Monoclinic SrSiNb2O8 from first principles

This crystal was modelled from SrGeV2O8 (C2/m; itself a constructed crystal) by replacing V by Nb, then replacing Ge by Si.

The geometry is from HSE06 (our DFT code, 420 eV cutoff) under symmetry constraints. Single-point runs followed with mBJ (VASP). Values from r2SCAN (our DFT code) and the machine-learned potential SevenNet-0 follow a separate relaxation.

Computing times, on virtual CPUs of a shared AMD EPYC server
Method | k-points | One run
HSE06 (our DFT code) | 5×5×4 | 83 s on 2 CPUs
r2SCAN (our DFT code) | 5×5×4 | 53 s on 1 CPU
mBJ (VASP) | 5×5×4 | not given
mBEEF (VASP) | 5×5×4 | not given
HSE12s (our DFT code) | 3×3×2 | 50 s on 1 CPU
HSE06+BSE (VASP) | 5×5×3 | not given
SevenNet-0 | n/a | under 1 s on 1 CPU
One run is the wall time to compute the 12-atom cell from scratch, at fixed geometry with those k-points, plus any analysis of its bands, orbitals and charges, which differs between methods. Semilocal runs correct the energies, forces and stresses of HSE12s (our DFT code) for a coarse k-mesh, and a single run's time leaves them out. The time of a method with +BSE in its name includes its semilocal bands and screening, but not the run whose gap it borrows.

{"space_group": "C2/m (No. 12)", "abc_angstrom": [8.785, 5.637, 7.057], "angles": [90, 90.53, 90], "sites": [["O", "4i", 0.1964, 0, 0.5403], ["O", "4i", 0.7072, 0, 0.0622], ["O", "8j", 0.0221, 0.2234, 0.32], ["Nb", "4i", 0.6414, 0, 0.2976], ["Si", "2c", 0, 0, 0.5], ["Sr", "2a", 0, 0, 0]]}

Sr has 6 O at 2.59 to 2.61 Å; Nb has 4 O at 1.76 to 1.89 Å; Si has 6 O at 1.75 to 1.80 Å.

Band gap (eV): HSE06 gives 5.83, r2SCAN gives 4.62, mBJ gives 4.99
Formation energy (eV/atom): HSE06 gives −2.781, r2SCAN gives −2.912, SevenNet-0 gives −2.663
Volume per atom (Å³): HSE06 gives 14.56, r2SCAN gives 14.34, SevenNet-0 gives 15.17
Bulk modulus (GPa): SevenNet-0 gives 58
Shear modulus (GPa): SevenNet-0 gives 29
Debye temperature from elasticity (K): SevenNet-0 gives 365
Highest TO phonon at Γ (cm⁻¹): HSE06 gives 976, r2SCAN gives 952, SevenNet-0 gives 917

In HSE06 the gap is indirect. Excitons were added by the Bethe-Salpeter equation (HSE06+BSE, in VASP), on r2SCAN bands moved rigidly to the gap of HSE06. In tests, such excitons' binding energies lay 10 to 90% above those of published calculations. The ions are held still. In a polar crystal their screening weakens the real binding, at times severalfold if it is well under 1 eV. The equation's k-mesh and limited bands can put its refractive index 5% off, or 10% near the absorption edge. HSE06's gap is often 1 to 3 eV too narrow in a wide-gap crystal, and about 1 eV in a thin film, which puts the excitons too low by as much, and an index up to 15% too high. In HSE06+BSE, the lowest direct exciton's binding energy is 1.71 eV, the lowest bright exciton's energy is 4.90 eV and the mean refractive index at 589 nm is 1.88. The binding energy counts from the smallest direct gap, and that exciton is dark or weak.

At 0 K, HSE06 finds no imaginary vibration at the zone centre, though SevenNet-0 finds a vibration that is very soft or unstable.